Relaxed point defects in P4S3 (Pnma)

Each is one defect in a periodic cell, named by the atoms that it adds and removes. Nearby atoms may have rearranged, and its site needn't be the most stable one. Unless it was free, the lattice is the bulk crystal's, which may come from another functional.

One interstitial Zn atom (P32S24Zn, charge +2), loosely relaxed in r2SCAN+rVV10:
57
Lattice="0 -9.5666 0 -10.4354 0 0 0 0 -13.736" pbc="T T T"
P -10.238 -7.046 -13.725
S -8.797 -8.596 -13.64
S -8.968 -5.397 -13.384
P -4.888 -2.282 -13.324
S -6.975 -2.156 -13.222
S -4.531 -3.93 -12.065
Zn -5.525 -8.273 -12.046
P -7.896 -8.174 -11.825
S -0.646 -7.281 -11.79
S -4.406 -0.799 -11.807
P -7.986 -5.922 -11.635
P -7.413 -2.315 -11.169
P -9.445 -7.2 -10.512
P -5.729 -3.555 -10.381
P -0.529 -1.315 -10.267
P -0.49 -3.547 -10.236
P -5.646 -1.349 -10.163
P -4.599 -7.293 -10.069
P -2.221 -2.446 -9.331
P -2.898 -6.096 -9.244
P -2.904 -8.353 -9.087
S -6.159 -7.223 -8.717
S -9.725 -3.989 -8.586
S -9.788 -0.768 -8.63
S -3.751 -5.502 -7.444
P -10.091 -2.366 -7.271
S -1.762 -2.402 -7.291
S -3.721 -8.716 -7.209
P -5.046 -7.096 -6.913
P -5.445 -2.35 -6.71
P -0.308 -7.201 -6.466
S -6.778 -3.968 -6.48
S -8.64 -7.185 -6.38
S -6.788 -0.768 -6.337
S -0.676 -8.814 -5.153
S -0.698 -5.57 -5.185
S -4.477 -2.437 -4.841
P -7.686 -3.572 -4.64
P -7.685 -1.332 -4.534
P -8.239 -7.166 -4.323
P -9.977 -8.291 -3.477
P -4.618 -8.242 -3.535
P -9.992 -6.052 -3.499
P -6.077 -2.511 -3.496
P -4.816 -6.022 -3.283
P -0.751 -2.413 -3.303
P -2.899 -7.049 -2.71
P -2.332 -1.216 -2.27
P -2.418 -3.46 -2.234
S -9.632 -2.447 -1.903
S -5.594 -9.009 -1.844
S -5.864 -5.77 -1.478
S -3.111 -7.281 -0.63
P -5.163 -7.477 -0.506
S -1.594 -3.945 -0.374
S -1.483 -0.756 -0.411
P -0.199 -2.385 -0.055

One interstitial Zn atom (P32S24Zn), loosely relaxed in r2SCAN+rVV10:
57
Lattice="0 -9.5666 0 -10.4354 0 0 0 0 -13.736" pbc="T T T"
P -10.272 -7.231 -13.573
S -8.884 -5.651 -13.421
S -6.862 -2.588 -13.358
S -8.944 -8.839 -13.227
P -4.772 -2.472 -13.24
S -4.566 -0.831 -11.945
S -4.498 -4.068 -11.813
S -0.713 -7.108 -11.653
P -7.928 -6.037 -11.606
P -7.96 -8.265 -11.478
P -7.476 -2.488 -11.344
P -0.3 -3.468 -10.697
P -9.494 -7.058 -10.372
P -5.869 -1.303 -10.366
P -0.695 -1.321 -10.424
Zn -2.565 -3.906 -10.25
P -5.837 -3.533 -10.251
P -3.986 -7.457 -10.049
P -2.568 -1.529 -9.266
P -2.713 -5.923 -8.998
P -2.588 -8.699 -8.863
S -5.753 -7.468 -8.941
S -9.769 -0.759 -8.93
S -9.94 -3.989 -8.745
P -10.168 -2.309 -7.532
S -3.89 -5.41 -7.325
S -1.832 -2.079 -7.328
P -4.996 -7.152 -6.98
S -3.493 -8.643 -6.943
P -5.452 -2.338 -6.776
S -6.845 -3.913 -6.567
S -6.759 -0.714 -6.478
P -0.3 -7.278 -6.406
S -8.636 -7.154 -6.419
S -0.729 -5.653 -5.128
S -0.528 -8.867 -5.026
S -4.547 -2.429 -4.874
P -7.791 -3.455 -4.767
P -7.715 -1.216 -4.689
P -8.155 -7.071 -4.378
P -6.188 -2.428 -3.582
P -9.928 -6.036 -3.481
P -9.786 -8.257 -3.412
P -4.721 -8.338 -3.397
P -4.713 -6.111 -3.381
P -0.96 -2.458 -3.367
P -2.997 -7.237 -2.484
P -2.505 -3.57 -2.185
P -2.506 -1.33 -2.203
S -9.736 -2.439 -2.09
S -5.921 -8.854 -1.761
S -5.907 -5.628 -1.731
P -5.572 -7.256 -0.428
S -3.468 -7.258 -0.437
S -1.522 -4.039 -0.403
S -1.53 -0.836 -0.421
P -0.164 -2.429 -0.174

One interstitial Zn atom (P32S24Zn, charge -2), loosely relaxed in r2SCAN+rVV10:
57
Lattice="0 -9.5666 0 -10.4354 0 0 0 0 -13.736" pbc="T T T"
P -10.178 -7.228 -13.663
S -9.004 -8.941 -13.542
S -8.768 -5.652 -13.52
P -4.951 -2.328 -13.289
S -7.05 -2.385 -13.119
S -4.448 -3.902 -11.997
S -4.532 -0.687 -12.025
S -0.604 -7.168 -11.731
P -8.131 -8.934 -11.575
P -8.17 -5.595 -11.435
P -0.896 -2.674 -11.005
P -7.36 -2.265 -11.034
P -9.208 -7.318 -10.642
Zn -9.537 -4.018 -10.427
P -5.556 -3.431 -10.283
P -5.581 -1.193 -10.288
P -4.482 -6.941 -10.202
P -0.39 -0.779 -10.082
P -2.17 -1.934 -9.407
P -2.793 -8.032 -9.235
P -2.815 -5.796 -9.212
S -6 -6.972 -8.762
S -9.457 -1.043 -8.425
S -9.626 -4.465 -8.216
S -3.567 -8.561 -7.364
S -1.738 -2.442 -7.383
S -3.59 -5.364 -7.313
P -10.072 -2.689 -7.238
P -4.898 -6.97 -6.968
S -6.684 -3.714 -6.794
P -5.233 -2.2 -6.759
P -0.214 -7.319 -6.437
S -6.49 -0.572 -6.304
S -8.552 -7.238 -6.193
S -0.612 -8.93 -5.122
S -0.755 -5.736 -5.137
P -7.703 -3.443 -4.984
S -4.415 -2.548 -4.844
P -7.563 -1.242 -4.64
P -8.31 -7.22 -4.123
P -6.109 -2.623 -3.624
P -0.994 -2.543 -3.459
P -10.054 -8.395 -3.361
P -10.138 -6.167 -3.387
P -4.718 -8.423 -3.287
P -4.689 -6.201 -3.299
P -3.008 -7.334 -2.361
P -2.551 -1.449 -2.268
P -2.511 -3.68 -2.248
S -9.775 -2.511 -2.198
S -5.954 -8.907 -1.675
S -5.896 -5.683 -1.677
S -1.521 -4.125 -0.481
S -1.578 -0.915 -0.52
P -5.63 -7.296 -0.329
S -3.514 -7.318 -0.327
P -0.189 -2.49 -0.231

One interstitial Zn atom (P32S24Zn, charge -1, atomic moments summing to 0.5 μB), loosely relaxed in r2SCAN+rVV10:
57
Lattice="0 -9.5666 0 -10.4354 0 0 0 0 -13.736" pbc="T T T"
P -10.215 -7.253 -13.601
S -8.855 -5.655 -13.421
S -6.866 -2.588 -13.371
S -8.881 -8.852 -13.255
P -4.776 -2.518 -13.199
S -4.508 -0.855 -11.954
S -4.431 -4.188 -11.917
S -0.69 -7.161 -11.699
P -7.914 -6.045 -11.594
P -7.92 -8.279 -11.488
P -7.524 -2.386 -11.272
P -0.33 -3.519 -10.644
P -9.486 -7.1 -10.398
Zn -2.658 -3.943 -10.404
P -0.697 -1.375 -10.375
P -5.898 -1.32 -10.288
P -6.069 -3.45 -10.101
P -3.996 -7.451 -10.031
P -2.599 -1.57 -9.267
P -2.715 -5.908 -9.046
P -2.621 -8.748 -8.857
S -5.761 -7.398 -8.919
S -9.793 -0.824 -8.856
S -10.009 -4.052 -8.677
P -10.231 -2.373 -7.471
S -3.82 -5.396 -7.309
S -1.897 -2.12 -7.31
P -4.965 -7.107 -6.973
S -3.526 -8.655 -6.931
P -5.479 -2.308 -6.812
S -6.87 -3.88 -6.589
S -6.777 -0.684 -6.463
P -0.303 -7.242 -6.449
S -8.64 -7.095 -6.433
S -0.758 -5.634 -5.155
S -0.525 -8.848 -5.087
S -4.549 -2.416 -4.914
P -7.779 -3.442 -4.767
P -7.706 -1.207 -4.668
P -8.177 -7.028 -4.388
P -6.162 -2.427 -3.59
P -9.808 -8.238 -3.456
P -9.967 -6.02 -3.502
P -4.743 -8.329 -3.409
P -4.697 -6.102 -3.388
P -0.919 -2.422 -3.36
P -2.989 -7.259 -2.521
P -2.463 -3.55 -2.185
P -2.475 -1.319 -2.181
S -9.695 -2.408 -2.086
S -5.911 -8.824 -1.747
S -5.848 -5.6 -1.719
S -3.41 -7.271 -0.468
P -5.513 -7.232 -0.417
S -1.471 -4.038 -0.416
S -1.496 -0.839 -0.4
P -0.128 -2.427 -0.166

One interstitial Zn atom (P32S24Zn, charge +1, atomic moments summing to 0.5 μB), loosely relaxed in r2SCAN+rVV10:
57
Lattice="0 -9.5666 0 -10.4354 0 0 0 0 -13.736" pbc="T T T"
P -10.263 -7.278 -13.637
S -8.892 -5.688 -13.428
S -6.846 -2.573 -13.38
S -8.932 -8.884 -13.278
P -4.756 -2.502 -13.307
S -4.481 -0.885 -11.997
S -4.51 -4.116 -11.857
S -0.749 -7.188 -11.726
P -7.969 -6.096 -11.598
P -7.99 -8.323 -11.502
P -7.43 -2.44 -11.365
P -0.176 -3.51 -10.562
P -9.555 -7.148 -10.41
Zn -2.52 -3.952 -10.384
P -5.782 -1.306 -10.405
P -5.822 -3.538 -10.283
P -0.577 -1.341 -10.293
P -4.399 -7.31 -10.1
P -2.466 -1.829 -9.222
P -2.926 -5.978 -9.075
P -2.71 -8.225 -8.931
S -5.991 -7.269 -8.768
S -9.883 -4.081 -8.657
S -9.728 -0.823 -8.736
P -10.137 -2.409 -7.382
S -3.795 -5.378 -7.293
S -1.798 -2.256 -7.268
S -3.577 -8.557 -7.06
P -5.039 -7.04 -6.891
P -5.468 -2.241 -6.807
S -6.843 -3.835 -6.623
P -0.311 -7.196 -6.433
S -8.651 -7.066 -6.42
S -6.779 -0.646 -6.397
S -0.556 -8.834 -5.117
S -0.761 -5.61 -5.118
S -4.504 -2.412 -4.941
P -7.728 -3.472 -4.765
P -7.675 -1.236 -4.6
P -8.196 -7.049 -4.372
P -6.1 -2.473 -3.594
P -9.844 -8.26 -3.467
P -9.977 -6.037 -3.467
P -4.696 -8.343 -3.393
P -4.67 -6.117 -3.357
P -0.859 -2.415 -3.364
P -2.978 -7.265 -2.449
P -2.443 -3.556 -2.266
P -2.446 -1.316 -2.23
S -9.675 -2.431 -2.033
S -5.92 -8.859 -1.775
S -5.881 -5.631 -1.722
S -1.517 -4.071 -0.461
P -5.571 -7.272 -0.429
S -3.467 -7.291 -0.406
S -1.525 -0.861 -0.408
P -0.175 -2.462 -0.157
